Relaxed structures from a DFT study of Al(CH3CH(CH2)CH3)I2 adsorbed on Al-terminated Al3Ti(110)

They can include metastable forms and reference structures, such as a clean host or a free molecule. Learned potentials proposed many of the starting structures, and made any amorphous part.

A slab (Al67C4H9I2Ti18), relaxed in rev-vdW-DF2 with the first 48 atoms held:
100
Lattice="10.842 0 0 -2.7105 12.9145 0 0 0 27.5" pbc="T T F"
Al 1.355 2.152 6
Al 4.066 2.152 6
Al 6.776 2.152 6
Al 9.487 2.152 6
Al -1.355 6.457 6
Al 1.355 6.457 6
Al 4.066 6.457 6
Al 6.776 6.457 6
Al -1.355 10.762 6
Al 1.355 10.762 6
Al 4.066 10.762 6
Al 6.776 10.762 6
Al 0 0 7.355
Ti 2.711 0 7.355
Al 5.421 0 7.355
Ti 8.132 0 7.355
Ti 0 4.305 7.355
Al 2.71 4.305 7.355
Ti 5.421 4.305 7.355
Al 8.132 4.305 7.355
Al 0 8.61 7.355
Ti 2.711 8.61 7.355
Al 5.421 8.61 7.355
Ti 8.131 8.61 7.355
Al 1.355 2.152 8.71
Al 4.066 2.152 8.71
Al 6.776 2.152 8.71
Al 9.487 2.152 8.71
Al -1.355 6.457 8.71
Al 1.355 6.457 8.71
Al 4.066 6.457 8.71
Al 6.776 6.457 8.71
Al -1.355 10.762 8.71
Al 1.355 10.762 8.71
Al 4.066 10.762 8.71
Al 6.776 10.762 8.71
Ti 0 0 10.066
Al 2.711 0 10.066
Ti 5.421 0 10.066
Al 8.132 0 10.066
Al 0 4.305 10.066
Ti 2.71 4.305 10.066
Al 5.421 4.305 10.066
Ti 8.132 4.305 10.066
Ti 0 8.61 10.066
Al 2.711 8.61 10.066
Ti 5.421 8.61 10.066
Al 8.131 8.61 10.066
Al 4.071 2.142 11.395
Al 6.778 2.141 11.392
Al 1.358 2.151 11.409
Al 9.485 2.156 11.383
Al -1.355 6.456 11.408
Al 1.353 6.459 11.411
Al 4.065 6.456 11.409
Al 6.774 6.457 11.408
Al -1.355 10.76 11.403
Al 1.354 10.763 11.381
Al 4.071 10.763 11.414
Al 6.777 10.766 11.39
Ti 0.008 4.312 12.775
Ti 5.424 4.311 12.758
Ti 2.697 8.619 12.769
Ti 8.13 8.608 12.777
Ti -0.001 12.908 12.769
Ti 5.441 12.907 12.813
Al 0.026 0.009 12.929
Al 2.708 12.911 12.922
Al 2.724 4.316 12.991
Al 8.129 4.312 12.978
Al -0.009 8.594 12.958
Al 5.409 8.627 12.974
Al 9.549 2.198 13.996
Al 6.822 10.728 14.011
Al 1.321 10.762 14.021
Al 4.036 2.131 14.106
Al 6.816 2.131 14.082
Al 1.367 2.151 14.057
Al -1.356 6.461 14.067
Al 1.36 6.466 14.068
Al 4.067 6.471 14.069
Al 6.769 6.459 14.065
Al 4.024 10.722 14.148
Al -1.348 10.765 14.053
Al 5.613 12.865 15.485
H 0.411 0.184 16.138
I 5.5 2.231 16.538
H 9.345 1.811 16.892
I 4.018 10.951 16.883
C 9.345 0.71 17.027
H 7.552 10.993 17.107
C -0.044 0.208 17.151
H 0.81 2.175 17.575
H -1.664 11.327 17.75
C 8.143 11.701 17.712
H 8.798 0.529 17.971
C 0.806 1.158 18
H 1.851 0.813 18.065
H 7.735 11.673 18.737
H 0.405 1.226 19.025

A slab (Al67C4H9I2Ti18), relaxed in rev-vdW-DF2 with the first 48 atoms held:
100
Lattice="10.842 0 0 -2.7105 12.9145 0 0 0 27.5" pbc="T T F"
Al 1.355 2.152 6
Al 4.066 2.152 6
Al 6.776 2.152 6
Al 9.487 2.152 6
Al -1.355 6.457 6
Al 1.355 6.457 6
Al 4.066 6.457 6
Al 6.776 6.457 6
Al -1.355 10.762 6
Al 1.355 10.762 6
Al 4.066 10.762 6
Al 6.776 10.762 6
Al 0 0 7.355
Ti 2.711 0 7.355
Al 5.421 0 7.355
Ti 8.132 0 7.355
Ti 0 4.305 7.355
Al 2.71 4.305 7.355
Ti 5.421 4.305 7.355
Al 8.132 4.305 7.355
Al 0 8.61 7.355
Ti 2.711 8.61 7.355
Al 5.421 8.61 7.355
Ti 8.131 8.61 7.355
Al 1.355 2.152 8.71
Al 4.066 2.152 8.71
Al 6.776 2.152 8.71
Al 9.487 2.152 8.71
Al -1.355 6.457 8.71
Al 1.355 6.457 8.71
Al 4.066 6.457 8.71
Al 6.776 6.457 8.71
Al -1.355 10.762 8.71
Al 1.355 10.762 8.71
Al 4.066 10.762 8.71
Al 6.776 10.762 8.71
Ti 0 0 10.066
Al 2.711 0 10.066
Ti 5.421 0 10.066
Al 8.132 0 10.066
Al 0 4.305 10.066
Ti 2.71 4.305 10.066
Al 5.421 4.305 10.066
Ti 8.132 4.305 10.066
Ti 0 8.61 10.066
Al 2.711 8.61 10.066
Ti 5.421 8.61 10.066
Al 8.131 8.61 10.066
Al 4.063 2.141 11.395
Al 6.77 2.143 11.395
Al 1.358 2.155 11.381
Al 9.483 2.152 11.407
Al -1.353 6.46 11.409
Al 1.354 6.459 11.411
Al 4.068 6.456 11.407
Al 6.779 6.452 11.408
Al -1.357 10.765 11.392
Al 1.35 10.763 11.41
Al 4.068 10.764 11.38
Al 6.776 10.761 11.405
Ti -0.008 4.316 12.777
Ti 5.419 4.308 12.76
Ti 2.724 8.617 12.77
Ti 8.133 8.608 12.776
Ti -0.02 12.904 12.812
Ti 5.422 12.911 12.768
Al 10.816 0.006 12.93
Al 2.713 12.912 12.92
Al 2.712 4.314 12.984
Al 8.12 4.313 12.986
Al 0.012 8.627 12.968
Al 5.429 8.594 12.964
Al 1.294 2.197 13.995
Al -1.404 10.726 14.013
Al 4.101 10.763 14.021
Al 4.022 2.131 14.082
Al 6.807 2.127 14.102
Al 9.477 2.148 14.054
Al -1.351 6.463 14.064
Al 1.36 6.473 14.07
Al 4.063 6.463 14.066
Al 6.772 6.46 14.068
Al 1.396 10.725 14.142
Al 6.769 10.762 14.055
Al -0.194 12.86 15.485
H 10.431 0.155 16.129
I 5.349 2.231 16.535
H 1.481 1.804 16.883
I 1.409 10.953 16.88
C 1.488 0.703 17.023
C 0.039 0.192 17.145
H -2.117 10.982 17.123
H 10.005 2.156 17.544
C 8.124 11.689 17.719
H 7.092 11.306 17.753
H 2.034 0.529 17.968
H 8.976 0.788 18.043
C 10.017 1.144 17.98
H -2.316 11.676 18.746
H 10.413 1.226 19.005

A slab (Al67C4H9I2Ti18), relaxed in rev-vdW-DF2 with the first 48 atoms held:
100
Lattice="10.842 0 0 -2.7105 12.9145 0 0 0 27.5" pbc="T T F"
Al 1.355 2.152 6
Al 4.066 2.152 6
Al 6.776 2.152 6
Al 9.487 2.152 6
Al -1.355 6.457 6
Al 1.355 6.457 6
Al 4.066 6.457 6
Al 6.776 6.457 6
Al -1.355 10.762 6
Al 1.355 10.762 6
Al 4.066 10.762 6
Al 6.776 10.762 6
Al 0 0 7.355
Ti 2.711 0 7.355
Al 5.421 0 7.355
Ti 8.132 0 7.355
Ti 0 4.305 7.355
Al 2.71 4.305 7.355
Ti 5.421 4.305 7.355
Al 8.132 4.305 7.355
Al 0 8.61 7.355
Ti 2.711 8.61 7.355
Al 5.421 8.61 7.355
Ti 8.131 8.61 7.355
Al 1.355 2.152 8.71
Al 4.066 2.152 8.71
Al 6.776 2.152 8.71
Al 9.487 2.152 8.71
Al -1.355 6.457 8.71
Al 1.355 6.457 8.71
Al 4.066 6.457 8.71
Al 6.776 6.457 8.71
Al -1.355 10.762 8.71
Al 1.355 10.762 8.71
Al 4.066 10.762 8.71
Al 6.776 10.762 8.71
Ti 0 0 10.066
Al 2.711 0 10.066
Ti 5.421 0 10.066
Al 8.132 0 10.066
Al 0 4.305 10.066
Ti 2.71 4.305 10.066
Al 5.421 4.305 10.066
Ti 8.132 4.305 10.066
Ti 0 8.61 10.066
Al 2.711 8.61 10.066
Ti 5.421 8.61 10.066
Al 8.131 8.61 10.066
Al 4.059 2.147 11.426
Al 6.774 2.149 11.38
Al 1.355 2.151 11.378
Al 9.486 2.153 11.404
Al -1.35 6.463 11.408
Al 1.36 6.457 11.409
Al 4.07 6.456 11.41
Al 6.781 6.456 11.41
Al -1.356 10.764 11.38
Al 1.349 10.767 11.429
Al 4.065 10.765 11.379
Al 6.776 10.762 11.409
Ti 2.684 -0.001 12.823
Ti 8.125 0.002 12.772
Ti 0.002 4.312 12.776
Ti 5.434 4.296 12.771
Ti 2.723 8.614 12.77
Ti 8.132 8.609 12.776
Al 10.813 -0.001 12.925
Al 5.411 0.002 12.967
Al 2.721 4.288 12.981
Al 8.14 4.323 12.963
Al 0.012 8.636 12.97
Al 5.427 8.59 12.968
Al 1.309 2.175 13.992
Al 6.803 2.16 14.02
Al -1.406 10.742 13.996
Al 4.089 10.757 14.021
Al 9.479 2.152 14.055
Al 4.069 6.449 14.068
Al -1.346 6.462 14.064
Al 1.366 6.474 14.066
Al 6.777 6.453 14.068
Al 6.765 10.761 14.063
Al 4.083 2.165 14.17
Al 1.367 10.758 14.185
Al 2.48 0.014 15.586
H -2.68 12.831 16.275
I 4.183 1.959 16.882
I 1.4 10.766 16.88
C -1.753 12.745 16.88
H 1.076 2.617 17.013
H -1.7 11.688 17.203
H 10.225 2.117 17.263
C 0.384 2.146 17.731
C 0.829 0.735 18.116
H 1.816 0.807 18.61
H 0.323 2.805 18.611
H 9.687 0.027 18.678
C 10.688 0.132 19.129
H 8.307 12.049 19.455
H 10.592 0.769 20.021

A slab (Al67C4H9I2Ti18), relaxed in rev-vdW-DF2 with the first 48 atoms held:
100
Lattice="10.842 0 0 -2.7105 12.9145 0 0 0 27.5" pbc="T T F"
Al 1.355 2.152 6
Al 4.066 2.152 6
Al 6.776 2.152 6
Al 9.487 2.152 6
Al -1.355 6.457 6
Al 1.355 6.457 6
Al 4.066 6.457 6
Al 6.776 6.457 6
Al -1.355 10.762 6
Al 1.355 10.762 6
Al 4.066 10.762 6
Al 6.776 10.762 6
Al 0 0 7.355
Ti 2.711 0 7.355
Al 5.421 0 7.355
Ti 8.132 0 7.355
Ti 0 4.305 7.355
Al 2.71 4.305 7.355
Ti 5.421 4.305 7.355
Al 8.132 4.305 7.355
Al 0 8.61 7.355
Ti 2.711 8.61 7.355
Al 5.421 8.61 7.355
Ti 8.131 8.61 7.355
Al 1.355 2.152 8.71
Al 4.066 2.152 8.71
Al 6.776 2.152 8.71
Al 9.487 2.152 8.71
Al -1.355 6.457 8.71
Al 1.355 6.457 8.71
Al 4.066 6.457 8.71
Al 6.776 6.457 8.71
Al -1.355 10.762 8.71
Al 1.355 10.762 8.71
Al 4.066 10.762 8.71
Al 6.776 10.762 8.71
Ti 0 0 10.066
Al 2.711 0 10.066
Ti 5.421 0 10.066
Al 8.132 0 10.066
Al 0 4.305 10.066
Ti 2.71 4.305 10.066
Al 5.421 4.305 10.066
Ti 8.132 4.305 10.066
Ti 0 8.61 10.066
Al 2.711 8.61 10.066
Ti 5.421 8.61 10.066
Al 8.131 8.61 10.066
Al 4.071 2.15 11.41
Al 1.359 2.15 11.409
Al 6.782 2.157 11.408
Al 9.491 2.15 11.409
Al 1.353 6.461 11.379
Al 4.065 6.457 11.405
Al 6.776 6.459 11.38
Al 9.481 6.463 11.423
Al -1.362 10.758 11.431
Al 1.354 10.758 11.381
Al 4.065 10.763 11.407
Al 6.775 10.761 11.378
Ti 8.132 0.005 12.777
Ti 0.012 4.307 12.772
Ti 5.422 4.303 12.774
Ti 2.704 8.61 12.772
Ti 8.105 8.609 12.823
Ti 0.013 12.906 12.77
Al 5.391 8.607 12.926
Al 5.428 0.015 12.963
Al 2.717 4.282 12.969
Al 8.143 4.325 12.975
Al -0.01 8.61 12.967
Al -2.699 12.891 12.975
Al 1.381 6.448 14.019
Al 6.727 6.434 13.993
Al 1.378 10.766 14.022
Al 6.727 10.781 13.995
Al 1.358 2.139 14.068
Al 4.066 2.146 14.069
Al 6.784 2.154 14.064
Al 9.498 2.163 14.066
Al 4.056 6.455 14.056
Al 4.055 10.761 14.061
Al -1.339 6.447 14.165
Al -1.344 10.769 14.187
Al 7.902 8.59 15.587
H 5.45 8.654 16.273
I -1.217 6.649 16.876
C 6.375 8.739 16.881
I -1.333 10.754 16.885
H 6.526 5.95 16.981
H 4.827 6.427 17.229
H 6.418 9.792 17.219
C 5.826 6.405 17.701
C 6.251 7.817 18.105
H 5.769 5.736 18.573
H 7.238 7.75 18.602
H 4.257 8.492 18.667
C 5.257 8.394 19.12
H 5.571 9.392 19.461
H 5.166 7.744 20.005

A slab (Al67C4H9I2Ti18), relaxed in rev-vdW-DF2 with the first 48 atoms held:
100
Lattice="10.842 0 0 -2.7105 12.9145 0 0 0 27.5" pbc="T T F"
Al 1.355 2.152 6
Al 4.066 2.152 6
Al 6.776 2.152 6
Al 9.487 2.152 6
Al -1.355 6.457 6
Al 1.355 6.457 6
Al 4.066 6.457 6
Al 6.776 6.457 6
Al -1.355 10.762 6
Al 1.355 10.762 6
Al 4.066 10.762 6
Al 6.776 10.762 6
Al 0 0 7.355
Ti 2.711 0 7.355
Al 5.421 0 7.355
Ti 8.132 0 7.355
Ti 0 4.305 7.355
Al 2.71 4.305 7.355
Ti 5.421 4.305 7.355
Al 8.132 4.305 7.355
Al 0 8.61 7.355
Ti 2.711 8.61 7.355
Al 5.421 8.61 7.355
Ti 8.131 8.61 7.355
Al 1.355 2.152 8.71
Al 4.066 2.152 8.71
Al 6.776 2.152 8.71
Al 9.487 2.152 8.71
Al -1.355 6.457 8.71
Al 1.355 6.457 8.71
Al 4.066 6.457 8.71
Al 6.776 6.457 8.71
Al -1.355 10.762 8.71
Al 1.355 10.762 8.71
Al 4.066 10.762 8.71
Al 6.776 10.762 8.71
Ti 0 0 10.066
Al 2.711 0 10.066
Ti 5.421 0 10.066
Al 8.132 0 10.066
Al 0 4.305 10.066
Ti 2.71 4.305 10.066
Al 5.421 4.305 10.066
Ti 8.132 4.305 10.066
Ti 0 8.61 10.066
Al 2.711 8.61 10.066
Ti 5.421 8.61 10.066
Al 8.131 8.61 10.066
Al 1.354 2.151 11.409
Al 4.065 2.154 11.385
Al 6.771 2.162 11.418
Al 9.485 2.159 11.374
Al -1.356 6.455 11.384
Al 1.355 6.458 11.399
Al 4.064 6.454 11.382
Al 6.769 6.455 11.424
Al -1.351 10.761 11.411
Al 1.359 10.766 11.409
Al 4.069 10.761 11.409
Al 6.779 10.761 11.409
Ti 8.14 0.002 12.767
Ti -0.007 4.306 12.768
Ti 5.397 4.307 12.833
Ti 2.712 8.611 12.776
Ti 8.146 8.602 12.768
Ti -0.001 12.91 12.777
Al 2.68 4.295 12.928
Al 5.43 0.012 12.978
Al 8.124 4.306 12.957
Al 0.008 8.626 12.959
Al 5.432 8.587 12.973
Al 8.134 12.891 12.975
Al 4.015 2.128 14.004
Al 9.511 2.15 14.026
Al -1.327 6.46 14.025
Al 1.346 6.46 14.045
Al 4.024 6.469 14.001
Al 1.344 2.15 14.061
Al 6.777 10.748 14.068
Al -1.355 10.754 14.069
Al 1.363 10.76 14.065
Al 4.077 10.768 14.067
Al 6.781 2.142 14.152
Al 6.802 6.485 14.17
Al 5.305 4.295 15.587
H 2.256 4.493 15.987
I 7.285 2.32 16.804
I 6.726 6.456 16.891
H 3.913 2.702 16.958
C 4.017 3.803 17.041
C 2.623 4.452 17.036
H 3.368 6.52 17.011
H 1.539 2.59 17.418
H 1.671 6.359 17.525
C 2.664 5.884 17.573
C 1.609 3.613 17.823
H 0.602 4.061 17.787
H 4.515 3.974 18.013
H 2.99 5.89 18.627
H 1.91 3.533 18.88
